Relaxed surfaces of NiCu2O3 (C2/m)

Miller indices refer to the conventional cell with roughly a = 5.5 Å, b = 2.8 Å, c = 7.8 Å, beta = 98.2°. A slab's termination, or an adsorbate's site, needn't be the most stable one. Unless it was free, the lattice is the bulk crystal's, which may come from another functional.

A (201) slab (20 Cu, 10 Ni and 30 O atoms), relaxed in r2SCAN+U:
60
Lattice="2.8061 0 0 0 16.7837 0 0 0 24.9112" pbc="T T F"
O 0 2.839 7.331
Cu 1.403 4.242 7.281
O 0 5.609 7.274
O 0 11.231 7.331
Cu 1.403 12.634 7.281
O 0 14.001 7.274
Cu 1.403 1.487 7.544
Cu 1.403 9.879 7.544
Ni 1.403 7.002 7.666
Ni 1.403 15.394 7.666
O 0 0.141 7.876
O 0 8.533 7.876
O 1.403 6.87 9.67
O 1.403 15.262 9.67
Cu 0 5.509 9.886
Cu 0 13.901 9.886
O 1.403 4.138 9.985
Ni 0 8.366 9.998
O 1.403 12.529 9.985
Ni 0 16.758 9.998
Cu 0 2.779 10.067
Cu 0 11.171 10.067
O 1.403 1.457 10.374
O 1.403 9.849 10.374
O 0 8.161 12.063
O 0 16.553 12.063
Cu 1.403 6.829 12.365
Cu 1.403 15.221 12.365
Ni 1.403 1.257 12.456
Cu 1.403 4.076 12.546
O 0 5.453 12.456
Ni 1.403 9.649 12.456
Cu 1.403 12.468 12.546
O 0 13.845 12.456
O 0 2.744 12.848
O 0 11.136 12.848
O 1.403 1.056 14.537
O 1.403 9.448 14.537
Cu 0 8.127 14.845
Cu 0 16.519 14.845
Ni 0 2.539 14.913
O 1.403 6.768 14.926
Ni 0 10.931 14.913
O 1.403 15.16 14.926
Cu 0 5.396 15.025
Cu 0 13.788 15.025
O 1.403 4.035 15.241
O 1.403 12.427 15.241
O 0 2.373 17.035
O 0 10.765 17.035
Ni 1.403 3.903 17.245
Ni 1.403 12.295 17.245
Cu 1.403 1.027 17.367
Cu 1.403 9.419 17.367
O 0 5.296 17.638
Cu 1.403 6.664 17.63
O 0 8.067 17.58
O 0 13.688 17.638
Cu 1.403 15.056 17.63
O 0 16.459 17.58
